Relaxed surfaces of LaSr3Ti4N8 (P21/m)

Miller indices refer to the conventional cell with roughly a = 14.8 Å, b = 4.0 Å, c = 7.7 Å, beta = 90.0°. A slab's termination, or an adsorbate's site, needn't be the most stable one. Unless it was free, the lattice is the bulk crystal's, which may come from another functional.

A (001) slab (4 La, 32 N, 12 Sr and 16 Ti atoms), relaxed in r2SCAN:
64
Lattice="4.034 0 0 0 14.835 0 0 0 28.5415" pbc="T T F"
Sr 3.026 8.38 7.701
Sr 3.026 12.055 7.727
Sr 3.026 0.914 7.792
La 3.026 4.648 7.81
N 1.009 10.158 7.897
N 1.009 3.008 8.021
N 1.009 6.296 8.019
N 1.009 13.946 7.958
Ti 1.009 10.181 9.72
Ti 1.009 13.919 9.778
Ti 1.009 2.849 9.861
Ti 1.009 6.456 9.858
N 3.026 10.186 10.152
N 3.026 2.859 10.259
N 3.026 6.45 10.256
N 3.026 13.909 10.27
N 1.009 0.961 10.592
N 1.009 8.348 10.64
N 1.009 12.024 10.622
N 1.009 4.655 10.863
Ti 3.026 8.35 11.037
Ti 3.026 12.034 11.028
Ti 3.026 0.948 11.078
Ti 3.026 4.652 11.182
N 3.026 0.922 12.919
N 3.026 8.461 12.907
N 3.026 11.93 12.897
Sr 1.009 6.487 13.04
La 1.009 10.202 13.001
Sr 1.009 13.937 12.998
Sr 1.009 2.778 13.053
N 3.026 4.67 13.094
N 1.009 10.177 15.448
Sr 3.026 0.911 15.544
La 3.026 4.646 15.54
Sr 3.026 8.36 15.502
Sr 3.026 12.07 15.488
N 1.009 2.917 15.644
N 1.009 6.387 15.635
N 1.009 13.926 15.623
Ti 1.009 10.195 17.359
Ti 1.009 2.813 17.514
Ti 1.009 6.498 17.504
Ti 1.009 13.9 17.463
N 3.026 10.193 17.678
N 3.026 2.823 17.919
N 3.026 6.5 17.901
N 3.026 13.886 17.949
N 1.009 0.939 18.271
N 1.009 8.397 18.285
N 1.009 11.988 18.283
N 1.009 4.662 18.39
Ti 3.026 8.391 18.684
Ti 3.026 11.999 18.68
Ti 3.026 0.929 18.764
Ti 3.026 4.666 18.821
N 3.026 8.552 20.522
N 3.026 11.84 20.521
N 3.026 0.902 20.583
N 3.026 4.69 20.645
La 1.009 10.2 20.731
Sr 1.009 2.792 20.815
Sr 1.009 6.467 20.841
Sr 1.009 13.934 20.75
